Relaxed structures: Fm-3m RbBr(110) on Fd-3m Si(100)

4 cells of RbBr(110) on 9 of Si(100), with [1-11] along [011]; the film is strained by +2.9% and −3.0% in the plane and +0.6% along its normal. The learned potential PET-MAD placed the film on the substrate, for up to three pairs of terminations. DFT then relaxed up to 6 Å on each side of the interface, with the rest of the substrate held and the rest of the film rigid, and the same atoms of each slab alone.

The interface (32 Br, 18 H, 32 Rb and 153 Si atoms), relaxed in r2SCAN+rVV10:
235
Lattice="-11.5209 0 0 -3.8403 -11.5209 0 0 0 56" pbc="T T F"
H -13.438 -9.861 6.853
H -9.598 -9.861 6.853
H -5.758 -9.861 6.853
H -13.438 -6.021 6.853
H -9.598 -6.021 6.853
H -5.758 -6.021 6.853
H -9.598 -2.181 6.853
H -5.758 -2.181 6.853
H -1.918 -2.181 6.853
H -13.447 -7.83 8.003
H -9.606 -7.83 8.003
H -5.766 -7.83 8.003
H -9.606 -3.99 8.003
H -5.766 -3.99 8.003
H -1.926 -3.99 8.003
H -9.606 -0.15 8.003
H -5.766 -0.15 8.003
H -1.926 -0.15 8.003
Si -13.441 -9.298 8.227
Si -9.601 -9.298 8.227
Si -5.761 -9.298 8.227
Si -9.601 -5.457 8.227
Si -5.761 -5.457 8.227
Si -1.921 -5.457 8.227
Si -9.601 -1.617 8.227
Si -5.761 -1.617 8.227
Si -1.921 -1.617 8.227
Si -11.522 -9.625 9.518
Si -7.682 -9.625 9.518
Si -3.842 -9.625 9.518
Si -11.522 -5.785 9.518
Si -7.682 -5.785 9.518
Si -3.842 -5.785 9.518
Si -11.522 -1.945 9.518
Si -7.682 -1.945 9.518
Si -3.842 -1.945 9.518
Si -11.521 -7.703 10.874
Si -7.68 -7.703 10.874
Si -3.84 -7.703 10.874
Si -11.521 -3.863 10.874
Si -7.68 -3.863 10.874
Si -3.84 -3.863 10.874
Si -11.521 -0.022 10.874
Si -7.68 -0.022 10.874
Si -3.84 -0.022 10.874
Si -13.441 -11.519 12.23
Si -9.601 -11.519 12.23
Si -5.761 -11.519 12.23
Si -13.441 -7.679 12.23
Si -9.601 -7.679 12.23
Si -5.761 -7.679 12.23
Si -9.601 -3.838 12.23
Si -5.761 -3.838 12.23
Si -1.921 -3.838 12.23
Si -13.441 -9.601 13.585
Si -9.601 -9.601 13.585
Si -5.76 -9.601 13.585
Si -9.601 -5.76 13.585
Si -5.76 -5.76 13.585
Si -1.92 -5.76 13.585
Si -9.601 -1.92 13.585
Si -5.76 -1.92 13.585
Si -1.92 -1.92 13.585
Si -11.521 -9.601 14.943
Si -7.681 -9.601 14.943
Si -3.84 -9.601 14.943
Si -11.521 -5.76 14.943
Si -7.681 -5.76 14.943
Si -3.84 -5.76 14.943
Si -11.521 -1.92 14.943
Si -7.681 -1.92 14.943
Si -3.84 -1.92 14.943
Si -11.521 -7.681 16.301
Si -7.681 -7.681 16.301
Si -3.84 -7.681 16.301
Si -11.521 -3.84 16.301
Si -7.681 -3.84 16.301
Si -3.84 -3.84 16.301
Si -7.681 0 16.301
Si -3.84 0 16.301
Si 0 0 16.301
Si -13.441 -7.681 17.658
Si -9.601 -7.681 17.658
Si -5.76 -7.681 17.658
Si -9.601 -3.84 17.658
Si -5.76 -3.84 17.658
Si -1.92 -3.84 17.658
Si -9.601 0 17.658
Si -5.76 0 17.658
Si -1.92 0 17.658
Si -13.441 -9.601 19.016
Si -9.601 -9.601 19.016
Si -5.76 -9.601 19.016
Si -9.601 -5.76 19.016
Si -5.76 -5.76 19.016
Si -1.92 -5.76 19.016
Si -9.601 -1.92 19.016
Si -5.76 -1.92 19.016
Si -1.92 -1.92 19.016
Si -11.521 -9.601 20.374
Si -7.681 -9.601 20.374
Si -3.84 -9.601 20.374
Si -11.521 -5.76 20.374
Si -7.681 -5.76 20.374
Si -3.84 -5.76 20.374
Si -11.521 -1.92 20.374
Si -7.681 -1.92 20.374
Si -3.84 -1.92 20.374
Si -11.521 -7.681 21.732
Si -7.681 -7.681 21.732
Si -3.84 -7.681 21.732
Si -11.521 -3.84 21.732
Si -7.681 -3.84 21.732
Si -3.84 -3.84 21.732
Si -7.681 0 21.732
Si -3.84 0 21.732
Si 0 0 21.732
Si -13.441 -7.681 23.089
Si -9.601 -7.681 23.089
Si -5.76 -7.681 23.089
Si -9.601 -3.84 23.089
Si -5.76 -3.84 23.089
Si -1.92 -3.84 23.089
Si -9.601 0 23.089
Si -5.76 0 23.089
Si -1.92 0 23.089
Si -13.441 -9.601 24.447
Si -9.601 -9.601 24.447
Si -5.76 -9.601 24.447
Si -9.601 -5.76 24.447
Si -5.76 -5.76 24.447
Si -1.92 -5.76 24.447
Si -9.601 -1.92 24.447
Si -5.76 -1.92 24.447
Si -1.92 -1.92 24.447
Si -11.532 -9.669 25.77
Si -7.686 -9.608 25.846
Si -3.833 -9.512 25.804
Si -11.53 -5.754 25.759
Si -7.702 -5.768 25.836
Si -7.691 -1.998 25.776
Si -11.506 -1.88 25.793
Si -3.82 -1.911 25.831
Si -3.826 -5.747 25.861
Si -11.536 -7.717 27.03
Si -15.282 -11.423 27.108
Si -11.483 -3.826 27.095
Si -7.691 -0.102 27.095
Si -7.732 -7.682 27.213
Si -7.71 -3.853 27.222
Si -3.721 -3.807 27.226
Si -3.789 -7.668 27.325
Si -3.835 -0.022 27.261
Si -5.674 -11.349 28.523
Si -9.727 -7.807 28.476
Si -5.745 -3.709 28.493
Si -9.569 -0.052 28.516
Si -9.737 -11.487 28.558
Si -13.282 -7.605 28.593
Si -9.665 -3.769 28.574
Si -1.757 -3.848 28.606
Si -5.879 -7.52 28.651
Si -4.782 -9.392 29.508
Si -4.833 -1.808 29.512
Si -12.545 -9.636 29.603
Si -10.364 -5.824 29.554
Si -4.826 -5.555 29.585
Si -0.988 -1.784 29.573
Si -10.13 -1.869 29.949
Si -10.171 -9.611 29.968
Si -12.772 -5.744 29.979
Br -9.245 -6.273 31.727
Rb -7.384 -9.957 31.868
Br -1.815 -1.389 31.938
Br -13.233 -9.954 31.965
Rb -7.344 -1.401 31.965
Br -5.674 -4.553 32.142
Rb -3.524 -7.162 32.225
Rb -11.39 -3.947 32.459
Rb -11.122 -8.478 34.211
Rb -15.132 -11.431 34.431
Br -9.306 -11.416 34.437
Rb -3.702 -2.87 34.399
Br -5.604 -8.596 34.485
Br -13.186 -5.708 34.644
Rb -7.494 -5.661 34.583
Br -9.281 -2.701 34.612
Br -13.199 -9.999 36.921
Rb -7.438 -9.999 36.921
Br -9.358 -7.119 36.921
Rb -3.598 -7.119 36.921
Rb -11.279 -4.239 36.921
Br -5.518 -4.239 36.921
Rb -7.438 -1.359 36.921
Br -1.678 -1.359 36.921
Rb -15.119 -11.44 39.359
Br -9.358 -11.44 39.359
Rb -11.279 -8.559 39.359
Br -5.518 -8.559 39.359
Br -13.199 -5.679 39.359
Rb -7.438 -5.679 39.359
Br -9.358 -2.799 39.359
Rb -3.598 -2.799 39.359
Br -13.199 -9.999 41.798
Rb -7.438 -9.999 41.798
Br -9.358 -7.119 41.798
Rb -3.598 -7.119 41.798
Rb -11.279 -4.239 41.798
Br -5.518 -4.239 41.798
Rb -7.438 -1.359 41.798
Br -1.678 -1.359 41.798
Rb -15.119 -11.44 44.236
Br -9.358 -11.44 44.236
Rb -11.279 -8.559 44.236
Br -5.518 -8.559 44.236
Br -13.199 -5.679 44.236
Rb -7.438 -5.679 44.236
Br -9.358 -2.799 44.236
Rb -3.598 -2.799 44.236
Br -13.201 -10 46.72
Rb -7.43 -9.997 46.713
Br -9.361 -7.12 46.72
Rb -3.59 -7.117 46.713
Rb -11.271 -4.237 46.713
Br -5.52 -4.239 46.72
Rb -7.43 -1.356 46.713
Br -1.68 -1.359 46.72
Rb -15.122 -11.445 49.042
Rb -11.282 -8.565 49.042
Rb -7.442 -5.684 49.042
Rb -3.601 -2.804 49.042
Br -9.346 -11.433 49.063
Br -5.505 -8.553 49.063
Br -13.186 -5.673 49.063
Br -9.346 -2.792 49.063

The strained slab of Fm-3m RbBr(110) alone (32 Br and 32 Rb atoms), relaxed in r2SCAN+rVV10:
64
Lattice="-11.5209 0 0 -3.8403 -11.5209 0 0 0 30.24" pbc="T T F"
Br -13.14 -10.088 6.633
Br -9.547 -6.983 6.632
Br -5.447 -4.322 6.625
Br -1.869 -1.219 6.635
Rb -7.639 -9.871 6.676
Rb -3.548 -7.215 6.666
Rb -11.498 -4.102 6.667
Rb -7.381 -1.461 6.671
Rb -15.184 -11.425 8.961
Br -9.429 -11.428 9.028
Rb -11.34 -8.543 9.002
Br -5.586 -8.54 8.974
Br -13.273 -5.663 9.022
Rb -7.5 -5.663 8.956
Br -9.435 -2.788 8.969
Rb -3.661 -2.78 9.012
Br -13.267 -9.987 11.472
Rb -7.506 -9.987 11.472
Br -9.426 -7.107 11.472
Rb -3.666 -7.107 11.472
Rb -11.347 -4.226 11.472
Br -5.586 -4.226 11.472
Rb -7.506 -1.346 11.472
Br -1.746 -1.346 11.472
Rb -15.187 -11.427 13.911
Br -9.426 -11.427 13.911
Rb -11.347 -8.547 13.911
Br -5.586 -8.547 13.911
Br -13.267 -5.667 13.911
Rb -7.506 -5.667 13.911
Br -9.426 -2.786 13.911
Rb -3.666 -2.786 13.911
Br -13.267 -9.987 16.349
Rb -7.506 -9.987 16.349
Br -9.426 -7.107 16.349
Rb -3.666 -7.107 16.349
Rb -11.347 -4.226 16.349
Br -5.586 -4.226 16.349
Rb -7.506 -1.346 16.349
Br -1.746 -1.346 16.349
Rb -15.187 -11.427 18.788
Br -9.426 -11.427 18.788
Rb -11.347 -8.547 18.788
Br -5.586 -8.547 18.788
Br -13.267 -5.667 18.788
Rb -7.506 -5.667 18.788
Br -9.426 -2.786 18.788
Rb -3.666 -2.786 18.788
Br -13.269 -9.987 21.271
Rb -7.498 -9.985 21.264
Br -9.428 -7.107 21.271
Rb -3.658 -7.104 21.264
Rb -11.338 -4.224 21.264
Br -5.588 -4.227 21.271
Rb -7.498 -1.344 21.264
Br -1.748 -1.347 21.271
Rb -15.19 -11.432 23.594
Br -9.414 -11.42 23.615
Rb -11.35 -8.552 23.594
Br -5.573 -8.54 23.615
Br -13.254 -5.66 23.615
Rb -7.51 -5.672 23.594
Br -9.414 -2.78 23.615
Rb -3.669 -2.791 23.594
